Relaxed structures: Fm-3m Co(111) on Im-3m K(111)

9 cells of Co(111) on 1 of K(111), with [01-1] along [10-1]; the film is strained by +1.0% and +1.0% in the plane and −1.1% along its normal. The learned potential PET-MAD placed the film on the substrate, for up to three pairs of terminations. DFT then relaxed up to 6 Å on each side of the interface, with the rest of the substrate held and the rest of the film rigid, and the same atoms of each slab alone.

The interface (Co54K8), relaxed in r2SCAN+rVV10:
62
Lattice="7.501 0 0 -3.7505 6.4961 0 0 0 35.84" pbc="T T F"
K -0.007 4.329 6.735
K 3.741 6.492 8.061
K 3.743 2.161 9.386
K -0.005 4.328 11.143
K 3.702 6.494 12.291
K 3.801 2.13 16.002
K 0.07 4.295 16.116
K -3.693 6.458 16.26
Co 1.944 1.015 19.03
Co 4.441 0.998 19.041
Co -1.81 3.179 19.024
Co 3.177 3.189 19.044
Co 1.94 5.344 19.038
Co -0.578 1.028 19.081
Co 0.692 3.162 19.058
Co -3.058 5.323 19.077
Co -0.575 5.356 19.061
Co 0.691 1.732 21
Co 3.187 1.735 20.984
Co 5.681 1.739 20.997
Co -0.566 3.899 20.991
Co 1.937 3.902 20.995
Co 4.438 3.893 20.997
Co -1.814 6.07 21
Co 0.689 6.065 20.995
Co 3.184 6.064 21.001
Co 0.69 0.288 23.027
Co 3.191 0.29 23.022
Co 5.691 0.289 23.025
Co -0.56 2.454 23.023
Co 1.942 2.453 23.022
Co 4.44 2.453 23.025
Co -1.81 4.619 23.023
Co 0.69 4.619 23.023
Co 3.191 4.619 23.025
Co -0.557 1.009 25.025
Co 1.943 1.009 25.025
Co 4.444 1.009 25.025
Co -1.807 3.174 25.025
Co 0.693 3.174 25.025
Co 3.194 3.174 25.025
Co -3.057 5.34 25.025
Co -0.557 5.34 25.025
Co 1.943 5.34 25.025
Co 0.693 1.73 27.026
Co 3.193 1.73 27.026
Co 5.694 1.73 27.026
Co -0.557 3.896 27.026
Co 1.943 3.896 27.026
Co 4.444 3.896 27.026
Co -1.807 6.061 27.026
Co 0.693 6.061 27.026
Co 3.194 6.061 27.026
Co 0.693 0.287 29.026
Co 3.193 0.287 29.026
Co 5.694 0.287 29.026
Co -0.557 2.452 29.026
Co 1.943 2.452 29.026
Co 4.444 2.452 29.026
Co -1.807 4.618 29.026
Co 0.693 4.618 29.026
Co 3.194 4.618 29.026

The strained slab of Fm-3m Co(111) alone (Co54), relaxed in r2SCAN+rVV10:
54
Lattice="7.501 0 0 -3.7505 6.4961 0 0 0 23.04" pbc="T T F"
Co -0.564 1.013 6.562
Co 1.936 1.013 6.562
Co 4.437 1.013 6.562
Co -1.814 3.178 6.562
Co 0.686 3.178 6.562
Co 3.187 3.178 6.562
Co -3.064 5.344 6.562
Co -0.564 5.344 6.562
Co 1.936 5.344 6.562
Co 0.686 1.735 8.49
Co 3.186 1.735 8.49
Co 5.687 1.735 8.49
Co -0.564 3.9 8.49
Co 1.936 3.9 8.49
Co 4.437 3.9 8.49
Co -1.814 6.066 8.49
Co 0.686 6.066 8.49
Co 3.186 6.066 8.49
Co 0.688 0.29 10.519
Co 3.188 0.29 10.519
Co 5.689 0.29 10.519
Co -0.562 2.456 10.519
Co 1.938 2.456 10.519
Co 4.439 2.456 10.519
Co -1.812 4.621 10.519
Co 0.688 4.621 10.519
Co 3.188 4.621 10.519
Co -0.56 1.011 12.52
Co 1.94 1.011 12.52
Co 4.441 1.011 12.52
Co -1.81 3.176 12.52
Co 0.69 3.176 12.52
Co 3.191 3.176 12.52
Co -3.06 5.342 12.52
Co -0.56 5.342 12.52
Co 1.94 5.342 12.52
Co 0.69 1.733 14.521
Co 3.191 1.733 14.521
Co 5.691 1.733 14.521
Co -0.56 3.898 14.521
Co 1.94 3.898 14.521
Co 4.441 3.898 14.521
Co -1.81 6.063 14.521
Co 0.69 6.063 14.521
Co 3.191 6.063 14.521
Co 0.69 0.289 16.521
Co 3.191 0.289 16.521
Co 5.691 0.289 16.521
Co -0.56 2.454 16.521
Co 1.94 2.454 16.521
Co 4.441 2.454 16.521
Co -1.81 4.62 16.521
Co 0.69 4.62 16.521
Co 3.191 4.62 16.521
